Relaxed structures: amorphous Hf78Zr12Ti10 oxide

A learned potential made each cell by melting and quenching, and DFT then relaxed it at 0 K.

A cell of the glass, with its volume free (Hf26O66Ti3Zr4), relaxed in r2SCAN+rVV10:
99
Lattice="10.6058 0 0 0 10.6058 0 0 0 10.6058" pbc="T T T"
O 4.136 1.539 0.15
Hf 3.549 10.248 0.247
O 8.936 2.801 0.253
O 6.825 3.977 0.256
O 1.494 7.243 0.27
O 1.829 4.829 0.494
O 9.902 8.341 0.455
Ti 5.79 2.356 0.656
Zr 7.932 8.172 0.81
O 1.551 9.976 0.802
O 4.561 3.89 1.127
O 7.501 6.2 1.206
Ti 3.098 6.35 1.205
O 10.114 5.368 1.286
O 4.922 6.844 1.598
O 9.2 0.368 1.699
O 1.615 2.471 1.655
Hf 8.397 4.28 1.712
O 6.647 1.487 1.903
Zr 0.595 0.7 2.114
Hf 0.459 7.814 2.116
O 6.836 9.216 2.138
O 4.133 9.884 2.07
O 2.676 7.691 2.518
Hf 0.847 4.216 2.555
O 2.882 5.136 2.729
O 9.037 7.849 2.713
O 9.738 3.199 2.794
O 6.749 3.96 2.933
Hf 5.068 8.529 3.104
Hf 7.566 0.255 3.239
O 0.522 9.447 3.173
Hf 4.72 4.169 3.294
O 0.73 6.27 3.423
O 3.756 2.521 3.743
O 8.61 5.39 3.836
O 1.127 1.001 4.026
O 4.557 6.033 4.223
Hf 2.596 6.68 4.346
Ti 8.498 7.153 4.27
O 6.721 7.618 4.313
O 5.838 10.231 4.261
O 1.308 3.738 4.557
O 9.002 10.594 4.64
O 7.238 1.758 4.782
Hf 7.558 3.951 4.877
O 4.112 8.263 5.017
Hf 2.45 2.039 5.136
O 5.563 3.83 5.149
Hf 0.323 9.948 5.178
O 9.7 8.102 5.408
O 1.707 8.286 5.455
O 9.279 3.287 5.847
Hf 5.693 0.693 5.934
Hf 5.508 6.92 5.921
O 1.714 5.866 6.086
O 2.306 0.195 6.181
O 7.141 5.56 6.152
Hf 0.446 4.21 6.35
O 10.483 0.897 6.434
Hf 8.61 1.387 6.396
O 4.237 2.016 6.431
O 4.259 5.36 6.653
O 9.658 5.76 6.707
Hf 0.36 7.312 6.819
O 1.597 2.7 6.927
Hf 3.03 9.055 7.03
O 7.213 0.073 7.146
O 7.022 7.877 7.113
O 6.968 2.784 7.156
Hf 5.142 3.663 7.168
O 4.818 10.03 7.204
O 0.519 9.343 7.393
O 4.432 7.57 7.602
Hf 8.018 6.292 7.895
Hf 1.137 0.921 8.02
Hf 3.135 5.865 8.219
O 1.988 7.582 8.224
O 9.093 1.916 8.4
O 1.187 5.006 8.404
Hf 6.265 9.182 8.498
O 6.443 4.963 8.578
O 10.013 7.305 8.741
O 3.818 3.877 8.804
O 2.468 10.089 8.876
Hf 7.815 3.343 9.078
O 9.009 4.987 9.252
O 10.432 0.07 9.506
O 1.548 2.118 9.524
O 6.946 7.311 9.619
Zr 0.715 8.868 9.553
O 6.712 1.71 9.777
O 4.899 9.232 9.933
O 7.681 9.722 9.93
Hf 0.177 5.7 9.98
O 3.928 6.211 10.048
Zr 8.733 0.832 10.281
Hf 2.809 3.136 10.518
Hf 5.904 5.791 10.59

A cell of the glass, with its volume free (Hf26O68Ti4Zr4), relaxed in r2SCAN+rVV10:
102
Lattice="10.6798 0 0 0 10.6798 0 0 0 10.6798" pbc="T T T"
O 2.346 10.397 0.183
O 0.888 4.588 0.324
Ti 4.846 7.261 0.258
Hf 9.454 0.737 0.442
O 8.792 5.637 0.484
O 6.651 8.15 0.516
O 3.384 6.035 0.624
O 4.862 0.211 1.077
Hf 10.632 6.162 1.134
O 2.576 2.194 1.183
O 5.874 5.841 1.182
O 10.305 9.77 1.221
Hf 6.214 3.886 1.356
O 1.688 8.211 1.352
Hf 0.863 3.025 1.68
Hf 7.61 6.813 1.714
O 4.258 8.153 1.869
Hf 3.147 9.894 1.964
O 7.452 10.516 1.962
O 9.456 7.568 2.129
O 9.916 1.756 2.224
O 7.323 2.495 2.363
O 4.808 2.938 2.379
O 10.252 4.461 2.688
Hf 2.944 6.71 2.672
Hf 5.804 1.103 2.763
O 7.534 5.075 2.944
Hf 0.357 8.7 2.935
O 2.321 4.596 2.969
O 1.3 10.566 2.992
O 0.929 6.657 3.086
O 3.736 0.631 3.322
O 7.205 7.674 3.541
O 1.248 2.348 3.634
Hf 8.725 3.371 3.579
O 2.506 8.689 3.709
Zr 3.296 2.924 3.809
Hf 7.75 9.575 3.767
Ti 0.014 0.944 3.952
O 9.742 9.744 4.03
O 5.914 10.301 4.09
O 3.747 6.495 4.445
O 8.971 1.547 4.607
Hf 0.651 5.111 4.618
O 5.843 2.084 4.692
Zr 7.71 6.171 4.95
O 4.391 4.174 5.013
O 9.643 6.205 4.981
Hf 2.665 10.355 5.001
O 10.19 3.604 5.236
O 7.746 4.044 5.321
O 3.112 1.624 5.482
O 0.792 0.479 5.585
O 2.129 4.117 5.703
O 7.612 10.171 5.759
Hf 5.928 0.624 5.995
Ti 3.405 5.786 6.047
Zr 5.905 3.723 6.246
O 5.987 5.841 6.169
O 1.532 6.409 6.191
O 7.642 7.702 6.337
O 4.368 10.085 6.292
Zr 9.356 2.31 6.637
O 2.037 9.258 6.567
O 7.279 1.843 7.102
Hf 2.826 2.74 7.083
O 4.047 7.421 7.24
O 9.478 0.381 7.301
O 4.896 2.169 7.3
Hf 8.383 9.287 7.344
O 0.733 2.395 7.495
O 3.98 4.515 7.511
O 10.25 8.566 7.477
Hf 0.708 10.436 7.634
Hf 6.099 7.115 7.725
Hf 0.727 6.937 8.042
Hf 3.581 9.264 7.984
O 6.672 4.186 8.174
O 2.596 0.548 8.32
O 10.104 5.425 8.441
O 6.628 9.214 8.374
O 9.167 3.193 8.488
O 1.896 5.426 8.779
O 7.692 6.752 8.814
O 1.807 8.622 8.883
Hf 6.505 2.289 9.009
Hf 0.475 3.69 9.099
O 2.542 3.004 9.215
Hf 8.25 4.946 9.248
O 5.166 0.705 9.32
O 5.074 6.22 9.349
Hf 3.636 4.815 9.587
O 10.553 10.437 9.577
O 4.513 8.784 9.837
O 7.711 0.699 10.004
Hf 3.382 1.387 10.202
O 0.1 7.377 10.174
O 4.892 3.214 10.31
Hf 6.231 9.993 10.423
O 7.438 3.425 10.503
Ti 0.857 9.092 10.51
O 10.66 2.277 10.557

A cell of the glass, with its volume free (Hf26O66Ti3Zr4), relaxed in r2SCAN+rVV10:
99
Lattice="10.6792 0 0 0 10.6792 0 0 0 10.6792" pbc="T T T"
O 6.726 6.329 0.073
Hf 3.434 0.622 0.29
O 8.287 3.413 0.346
O 1.326 7.195 0.274
O 1.564 1.847 0.383
O 4.045 2.62 0.505
O 9.266 6.216 0.457
Hf 8.732 9.885 0.621
Zr 6.37 2.124 0.832
O 2.791 4.938 0.904
Hf 5.995 7.96 1.033
O 10.085 0.639 1.183
Hf 7.733 5.076 1.33
O 5.976 4.022 1.434
Hf 3.087 6.946 1.354
Ti 10.525 7.177 1.461
O 5.101 0.595 1.619
O 10.512 3.183 1.862
O 2.481 10.551 1.862
O 9.629 8.643 2.116
O 7.212 9.412 2.08
Hf 4.071 3.89 2.198
Hf 1 1.354 2.412
O 4.32 8.454 2.39
O 4.349 5.886 2.596
O 6.917 6.815 2.558
O 7.141 1.645 2.781
O 1.701 7.516 2.773
O 10.044 6.175 2.945
O 2.766 2.546 3.028
O 8.013 4.344 3.218
Hf 6.019 10.665 3.369
Hf 2.739 9.291 3.489
Hf 8.259 8.054 3.6
Hf 10.053 4.033 3.695
O 1.012 10.464 3.79
O 5.249 3.834 3.931
O 1.371 4.815 4.011
O 0.434 2.299 4.123
Zr 5.706 5.842 4.245
Hf 7.024 2.868 4.46
O 4.244 10.275 4.453
O 7.164 9.397 4.583
Hf 0.841 6.689 4.72
Hf 2.109 3.115 4.946
O 9.866 8.162 4.921
O 6.085 1.181 5.046
O 8.928 2.852 5.039
O 7.426 6.787 4.997
O 1.873 8.461 5.166
O 4.386 6.638 5.341
O 9.979 5.46 5.472
Hf 0.328 9.802 5.588
O 9.193 0.044 5.895
O 3.308 1.809 5.952
O 6.855 4.447 5.972
O 3.398 4.262 6.054
Ti 4.55 0.477 6.178
O 0.892 0.886 6.394
Hf 8.342 5.854 6.523
O 1.563 6.133 6.523
O 0.799 3.307 6.551
Hf 7.778 9.454 6.635
Zr 9.741 2.003 6.752
Zr 3.68 6.115 7.2
O 5.892 10.053 7.2
O 3.322 10.238 7.301
O 5.247 1.891 7.419
O 8.246 7.705 7.428
O 7.766 1.94 7.458
Ti 3.817 3.101 7.452
O 9.204 4.015 7.553
O 0.543 9.387 7.638
Hf 0.47 4.839 7.78
O 5.119 7.428 7.828
Hf 6.883 3.714 8.012
O 4.963 4.475 8.001
Hf 1.539 0.487 8.238
O 2.652 7.534 8.407
O 8.21 10.215 8.373
O 2.506 4.607 8.463
O 7.544 5.546 8.459
O 10.281 6.573 8.52
Hf 6.644 0.69 8.715
Hf 4.172 8.892 8.675
O 10.478 1.462 8.808
O 2.852 2.017 8.809
Hf 0.852 8.076 9.096
Hf 8.287 7.132 9.47
O 6.258 2.592 9.559
O 2.254 9.913 9.739
O 4.946 10.566 9.74
O 0.374 3.936 9.763
Hf 2.31 3.572 10.183
O 9.848 8.612 10.2
O 7.242 8.717 10.308
O 7.728 0.823 10.604
O 4.268 7.824 10.607
Hf 9.985 2.392 10.67

A cell of the glass, with its volume free (Hf26O66Ti3Zr4), relaxed in r2SCAN+rVV10:
99
Lattice="10.7318 0 0 0 10.7318 0 0 0 10.7318" pbc="T T T"
O 9.494 4.022 0.077
O 7.198 5.975 0.222
O 4.694 1.014 0.537
O 2.555 3.555 0.49
O 2.232 6.569 0.657
Hf 2.372 8.505 0.691
O 6.847 8.83 0.832
O 0.35 1.462 1.04
Zr 2.58 1.474 1.346
Hf 3.573 5.279 1.261
O 5.445 4.153 1.356
O 4.959 6.842 1.47
Hf 6.029 2.029 1.674
O 8.619 2.108 1.722
O 2.863 10.135 1.836
O 9.124 10.111 1.756
Ti 9.437 3.937 1.98
O 0.067 5.312 2.314
O 0.92 8.433 2.337
Hf 6.73 6.165 2.359
O 8.522 7.378 2.424
O 4.043 2.244 2.545
O 6.411 0.335 2.82
Hf 10.129 1.008 2.786
O 8.09 4.722 2.776
Hf 7.429 9.317 2.757
O 10.623 3.021 3.119
O 2.827 4.792 3.132
Hf 10.348 7.121 3.089
O 1.638 1.129 3.257
O 6.315 7.844 3.542
Hf 2.018 9.677 3.586
O 6.287 2.692 3.668
O 5.387 5.473 3.736
O 3.195 8.082 3.89
Hf 4.462 3.649 3.95
Hf 1.037 4.323 4.089
O 0.169 10.461 4.412
O 8.043 10.065 4.488
O 8.945 1.723 4.601
Hf 4.735 7.199 4.704
Hf 6.972 1.117 4.787
O 10.722 5.846 4.79
O 9.856 8.078 4.831
O 2.83 2.971 5.101
O 2.788 10.428 5.32
Hf 1.486 1.4 5.448
O 0.378 3.149 5.66
O 5.126 3.738 5.817
O 5.162 0.913 5.944
O 6.952 6.398 6.029
Hf 9.04 6.558 6.011
O 5.202 8.719 6.032
Hf 9.563 9.858 5.954
O 3.908 6.052 6.08
O 8.781 4.497 6.23
O 7.182 2.529 6.467
Hf 9.321 2.499 6.465
Ti 4.191 10.18 6.526
O 8.241 8.432 6.712
O 8.064 0.318 6.76
O 10.667 0.834 6.768
Hf 6.772 4.526 6.757
Hf 3.954 2.763 7.128
O 2.373 1.492 7.26
Ti 6.609 8.382 7.509
O 0.207 9.167 7.466
O 9.661 6.589 7.856
Hf 3.801 5.92 8.02
O 3.115 9.997 8.012
O 2.704 4.097 8.132
O 5.8 10.015 8.147
Hf 6.982 1.147 8.211
O 5.26 4.174 8.178
O 2.307 7.074 8.251
O 5.397 7.176 8.323
O 4.964 1.647 8.513
O 8.668 2.327 8.472
Hf 1.068 0.182 8.579
O 7.581 4.924 8.659
Hf 0.536 7.63 8.728
O 0.383 2.214 9.127
O 7.434 8.18 9.214
O 0.368 5.497 9.447
Hf 4.266 0.014 9.601
Zr 1.365 3.821 9.608
Hf 9.068 5.788 9.719
O 10.063 10.668 9.704
O 7.654 0.315 9.927
O 1.323 9.097 9.919
O 2.45 0.771 10.054
Hf 6.145 4.358 10.051
O 4.465 5.637 10.076
Zr 9.3 1.793 10.349
O 9.79 7.614 10.324
Hf 5.72 7.561 10.387
O 4.16 8.85 10.427
O 6.885 2.61 10.531
Zr 8.661 9.343 10.542

A cell of the glass, with its volume free (Hf26O68Ti4Zr4), relaxed in r2SCAN+rVV10:
102
Lattice="10.7045 0 0 0 10.7045 0 0 0 10.7045" pbc="T T T"
Hf 0.606 5.621 0.164
Hf 6.522 9.04 0.237
O 0.08 10.042 0.195
O 2.073 4.143 0.307
O 5.616 0.319 0.374
O 4.94 3.155 0.521
O 0.643 1.848 0.606
Hf 1.795 0.089 0.845
O 4.558 8.327 0.849
O 8.366 9.648 1.021
O 6.282 5.251 1.299
O 10.203 4.314 1.383
Hf 3.692 4.603 1.378
O 10.491 7.143 1.368
Hf 8.202 4.36 1.519
Ti 4.825 1.688 1.57
O 2.106 6.05 1.797
O 1.933 8.876 1.773
O 6.838 8.019 1.971
O 3.684 0.166 2.215
Hf 8.875 8.043 2.234
Hf 10.543 2.397 2.357
O 8.505 2.681 2.423
O 8.372 6.093 2.51
Hf 3.776 8.923 2.557
O 3.5 2.771 2.676
Ti 1.185 7.305 2.681
O 1.207 0.752 2.901
O 6.007 2.117 2.897
Hf 6.277 6.223 3.023
O 4.498 5.156 3.188
O 9.505 0.731 3.405
O 10.429 8.593 3.514
O 5.111 7.825 3.72
O 0.92 3.313 3.816
O 2.565 7.863 3.885
Hf 7.736 1.621 4.017
O 6.908 4.474 3.996
O 0.514 6.212 4.222
Hf 2.398 1.776 4.271
Hf 4.948 3.425 4.302
O 8.19 7.959 4.263
Hf 0.19 10.328 4.44
O 6.613 0.004 4.542
O 4.241 1.49 4.943
Zr 6.432 8.727 4.975
O 2.258 10.292 5.127
O 8.836 2.81 5.215
O 3.004 3.621 5.276
Hf 1.349 4.773 5.405
Hf 9.846 7.284 5.362
O 0.855 1.347 5.683
O 6.456 2.342 5.662
Hf 2.931 8.206 5.803
O 9.428 0.054 5.897
O 5.353 4.626 5.911
O 8.922 5.56 5.862
O 4.584 9.354 5.863
Hf 7.374 4.313 6.048
O 0.604 8.732 5.966
O 2.868 6.151 6.194
O 6.4 7.131 6.15
Hf 5.386 0.599 6.319
O 0.197 3.857 6.725
Hf 9.922 2.091 6.76
O 6.962 9.689 6.864
O 0.344 6.363 6.97
O 8.977 8.038 7.191
Hf 1.628 10.667 7.203
Hf 4.101 4.913 7.39
Ti 8.765 9.956 7.438
O 3.523 0.537 7.531
O 8.456 3.403 7.673
O 2.404 8.652 7.74
Zr 9.606 5.203 8.014
Zr 6.839 7.736 7.988
O 8.727 1.019 8.147
O 7.537 5.753 8.086
O 0.788 1.508 8.209
O 5.898 1.153 8.289
O 2.799 3.758 8.257
O 4.818 6.59 8.331
Hf 0.491 7.865 8.312
O 10.596 9.803 8.279
O 5.716 3.875 8.482
Hf 7.352 2.368 9.069
O 5.246 9.088 9.11
O 7.972 9.459 9.261
Hf 4.344 0.264 9.405
O 0.069 4.188 9.398
O 10 6.636 9.447
Hf 1.617 2.827 9.545
O 1.793 6.981 9.69
Hf 3.673 7.742 9.753
Zr 6.118 5.316 9.875
O 6.825 7.232 10.061
O 2.847 9.704 10.066
O 7.759 4.045 10.273
Ti 9.186 10.573 10.276
O 3.03 1.462 10.43
O 8.32 1.428 10.587
O 4.205 5.885 10.616

A cell of the glass, with its volume free (Hf26O66Ti3Zr4), relaxed in r2SCAN+rVV10:
99
Lattice="10.6263 0 0 0 10.6263 0 0 0 10.6263" pbc="T T T"
Hf 4.234 1.171 0.004
O 1.353 4.011 0.094
Hf 9.592 7.906 0.174
Hf 5.788 8.573 0.296
O 7.614 7.769 0.477
O 5.813 2.33 0.678
O 9.491 9.895 0.728
O 10.171 2.245 0.899
O 1.033 7.787 0.898
O 7.895 4.227 1.014
O 3.763 9.983 1.134
O 4.945 4.698 1.196
O 9.814 5.95 1.209
Hf 8.004 0.497 1.448
Hf 1.388 2.58 1.549
O 2.612 5.77 1.545
O 3.438 2.05 1.734
O 5.331 7.469 1.999
O 6.689 9.735 2.027
O 1.25 0.724 2.491
Hf 5.406 3.051 2.538
Hf 0.903 6.44 2.489
O 7.123 1.873 2.717
O 0.956 4.056 2.745
Hf 8.352 5.201 2.714
Hf 4.184 5.998 2.761
Hf 3.226 0.23 2.906
O 9.129 0.402 3.234
O 10.556 8.115 3.264
O 6.465 4.698 3.441
Hf 6.309 8.4 3.506
O 8.961 3.491 3.637
O 7.862 7.08 3.649
O 4.013 4.185 3.677
O 2.554 6.95 3.669
O 4.532 1.621 3.872
O 2.071 9.585 3.943
O 10.109 5.671 3.961
O 4.564 9.619 4.005
Zr 0.344 0.043 4.24
Ti 8.313 1.849 4.184
O 5.051 6.944 4.493
O 1.636 2.036 4.603
Hf 0.183 3.662 4.622
Hf 9.559 7.456 4.839
Hf 3.163 8.225 5.129
Hf 3.189 3.152 5.202
O 1.823 4.686 5.22
O 6.879 9.473 5.159
Hf 5.528 0.442 5.318
O 9.934 1.714 5.284
O 6.922 1.799 5.287
Hf 6.045 5.32 5.518
O 10.126 9.341 5.581
O 7.921 5.113 5.949
O 3.903 1.382 6.304
O 4.928 3.865 6.276
O 2.196 9.734 6.346
O 4.573 8.824 6.548
O 10.323 4.008 6.616
O 0.036 6.811 6.562
O 2.918 6.8 6.591
O 8.366 7.67 6.576
O 5.876 6.655 7.003
Hf 6.667 8.632 7.12
Hf 1.458 5.37 7.208
O 5.82 0.055 7.316
Ti 9.963 2.14 7.297
O 2.507 3.554 7.29
Ti 3.525 10.184 7.41
O 8.272 2.006 7.478
Zr 8.945 5.731 7.626
Hf 9.941 8.941 7.609
O 10.49 0.372 7.832
Hf 4.195 2.75 7.943
O 8.151 9.775 8.093
Hf 4.194 7.093 8.298
O 3.676 0.915 8.73
Hf 7.119 0.86 8.679
O 3.039 8.921 8.659
O 6.063 2.624 8.759
O 10.618 5.221 8.783
O 2.486 5.99 8.884
O 9.208 7.413 8.902
O 5.844 8.24 8.93
O 10.399 2.561 9.042
O 8.117 4.607 9.139
O 4.983 5.296 9.207
O 0.372 9.11 9.439
O 3.695 3.086 9.906
Zr 10.492 0.612 9.955
O 8.333 1.201 10.211
Zr 6.362 4.1 10.191
O 5.905 10.583 10.233
Hf 9.892 4.102 10.317
Hf 3.19 4.989 10.439
O 1.8 0.513 10.536
O 3.895 7.557 10.469
Hf 2.273 8.97 10.512
